Relaxed crystal structures

Ba2Ni (C2/m), relaxed in r2SCAN+rVV10:
{"group": "C2/m", "cell": {"a": 16.408, "b": 4.314, "c": 7.552, "beta": 103.13}, "sites": [["Ba", "4i", 0.094, 0, 0.2698], ["Ba", "4i", 0.3389, 0, 0.2312], ["Ni", "4i", 0.2563, 0, 0.5522]]}

BaSi (Cmcm), relaxed in r2SCAN+rVV10:
{"group": "Cmcm", "cell": {"a": 5.042, "b": 11.961, "c": 4.123}, "sites": [["Ba", "4c", 0, 0.1403, 0.25], ["Si", "4c", 0, 0.4421, 0.25]]}

LiBa2AlSi2 (P-4m2), relaxed in r2SCAN+rVV10:
{"group": "P-4m2", "cell": {"a": 4.486, "c": 7.658}, "sites": [["Li", "1a", 0, 0, 0], ["Al", "1b", 0.5, 0.5, 0], ["Si", "2g", 0, 0.5, 0.1911], ["Ba", "2g", 0, 0.5, 0.6674]]}

CsBa3Si4 (P21/m), relaxed in r2SCAN+rVV10:
{"group": "P2_1/m", "cell": {"a": 8.098, "b": 5.105, "c": 12.549, "beta": 90.55}, "sites": [["Cs", "2e", 0.1141, 0.25, 0.0912], ["Ba", "2e", 0.6239, 0.25, 0.1195], ["Ba", "2e", 0.3684, 0.25, 0.3915], ["Ba", "2e", 0.8781, 0.25, 0.3944], ["Si", "2e", 0.3772, 0.75, 0.2038], ["Si", "2e", 0.8644, 0.75, 0.2121], ["Si", "2e", 0.1233, 0.75, 0.3142], ["Si", "2e", 0.6203, 0.75, 0.3203]]}

CsBa4Ge5 (Cmcm), relaxed in r2SCAN+rVV10:
{"group": "Cmcm", "cell": {"a": 5.139, "b": 61.884, "c": 4.221}, "sites": [["Cs", "4c", 0, 0.2294, 0.25], ["Ba", "4c", 0, 0.0265, 0.25], ["Ba", "4c", 0, 0.43, 0.25], ["Ba", "4c", 0, 0.6229, 0.25], ["Ba", "4c", 0, 0.8324, 0.25], ["Ge", "4c", 0, 0.4875, 0.25], ["Ge", "4c", 0, 0.0837, 0.25], ["Ge", "4c", 0, 0.8914, 0.25], ["Ge", "4c", 0, 0.6802, 0.25], ["Ge", "4c", 0, 0.2957, 0.25]]}

CsBa4Si5 (Cmcm), relaxed in r2SCAN+rVV10:
{"group": "Cmcm", "cell": {"a": 5.13, "b": 61.848, "c": 4.061}, "sites": [["Cs", "4c", 0, 0.2296, 0.25], ["Ba", "4c", 0, 0.0269, 0.25], ["Ba", "4c", 0, 0.4307, 0.25], ["Ba", "4c", 0, 0.6231, 0.25], ["Ba", "4c", 0, 0.833, 0.25], ["Si", "4c", 0, 0.4887, 0.25], ["Si", "4c", 0, 0.0848, 0.25], ["Si", "4c", 0, 0.8927, 0.25], ["Si", "4c", 0, 0.6814, 0.25], ["Si", "4c", 0, 0.2969, 0.25]]}

CsBa4LaSi6 (Pmmn), relaxed in r2SCAN+rVV10:
{"group": "Pmmn", "origin": 2, "cell": {"a": 4.963, "b": 4.08, "c": 36.736}, "sites": [["Cs", "2a", 0.25, 0.25, 0.0339], ["La", "2b", 0.25, 0.75, 0.1327], ["Ba", "2b", 0.25, 0.75, 0.7913], ["Ba", "2a", 0.25, 0.25, 0.6997], ["Ba", "2a", 0.25, 0.25, 0.3711], ["Ba", "2b", 0.25, 0.75, 0.4643], ["Si", "2a", 0.25, 0.25, 0.9193], ["Si", "2b", 0.25, 0.75, 0.8821], ["Si", "2b", 0.25, 0.75, 0.2343], ["Si", "2a", 0.25, 0.25, 0.2723], ["Si", "2a", 0.25, 0.25, 0.601], ["Si", "2b", 0.25, 0.75, 0.5634]]}

RbBa3Si4 (Pmmn), relaxed in r2SCAN+rVV10:
{"group": "Pmmn", "origin": 2, "cell": {"a": 5.122, "b": 4.046, "c": 24.547}, "sites": [["Rb", "2a", 0.25, 0.25, 0.05], ["Ba", "2b", 0.25, 0.75, 0.201], ["Ba", "2b", 0.25, 0.75, 0.6894], ["Ba", "2a", 0.25, 0.25, 0.5534], ["Si", "2a", 0.25, 0.25, 0.8915], ["Si", "2b", 0.25, 0.75, 0.8367], ["Si", "2b", 0.25, 0.75, 0.3503], ["Si", "2a", 0.25, 0.25, 0.4071]]}

CsBa3Si4 (Pmmn), relaxed in r2SCAN+rVV10:
{"group": "Pmmn", "origin": 2, "cell": {"a": 5.14, "b": 4.045, "c": 24.988}, "sites": [["Cs", "2a", 0.25, 0.25, 0.0506], ["Ba", "2b", 0.25, 0.75, 0.2065], ["Ba", "2b", 0.25, 0.75, 0.6857], ["Ba", "2a", 0.25, 0.25, 0.5524], ["Si", "2a", 0.25, 0.25, 0.8838], ["Si", "2b", 0.25, 0.75, 0.8301], ["Si", "2b", 0.25, 0.75, 0.3531], ["Si", "2a", 0.25, 0.25, 0.409]]}

CsBa4Si5 (Cmcm), relaxed in r2SCAN+rVV10:
{"group": "Cmcm", "cell": {"a": 5.026, "b": 69.237, "c": 4.098}, "sites": [["Cs", "4c", 0, 0.2172, 0.25], ["Ba", "4c", 0, 0.0245, 0.25], ["Ba", "4c", 0, 0.4383, 0.25], ["Ba", "4c", 0, 0.6125, 0.25], ["Ba", "4c", 0, 0.3362, 0.25], ["Si", "4c", 0, 0.49, 0.25], ["Si", "4c", 0, 0.0763, 0.25], ["Si", "4c", 0, 0.905, 0.25], ["Si", "4c", 0, 0.8703, 0.25], ["Si", "4c", 0, 0.1482, 0.25]]}

CsBa4Si5 (Pmmn), relaxed in r2SCAN+rVV10:
{"group": "Pmmn", "origin": 2, "cell": {"a": 5.045, "b": 4.1, "c": 69.17}, "sites": [["Cs", "2a", 0.25, 0.25, 0.4011], ["Cs", "2a", 0.25, 0.25, 0.5331], ["Ba", "2b", 0.25, 0.75, 0.9818], ["Ba", "2a", 0.25, 0.25, 0.931], ["Ba", "2b", 0.25, 0.75, 0.8803], ["Ba", "2b", 0.25, 0.75, 0.1569], ["Ba", "2a", 0.25, 0.25, 0.2057], ["Ba", "2a", 0.25, 0.25, 0.7571], ["Ba", "2b", 0.25, 0.75, 0.7062], ["Ba", "2a", 0.25, 0.25, 0.6547], ["Si", "2b", 0.25, 0.75, 0.0329], ["Si", "2a", 0.25, 0.25, 0.0515], ["Si", "2a", 0.25, 0.25, 0.0865], ["Si", "2b", 0.25, 0.75, 0.1051], ["Si", "2b", 0.25, 0.75, 0.8287], ["Si", "2a", 0.25, 0.25, 0.8087], ["Si", "2a", 0.25, 0.25, 0.2575], ["Si", "2b", 0.25, 0.75, 0.2763], ["Si", "2b", 0.25, 0.75, 0.311], ["Si", "2a", 0.25, 0.25, 0.3294]]}
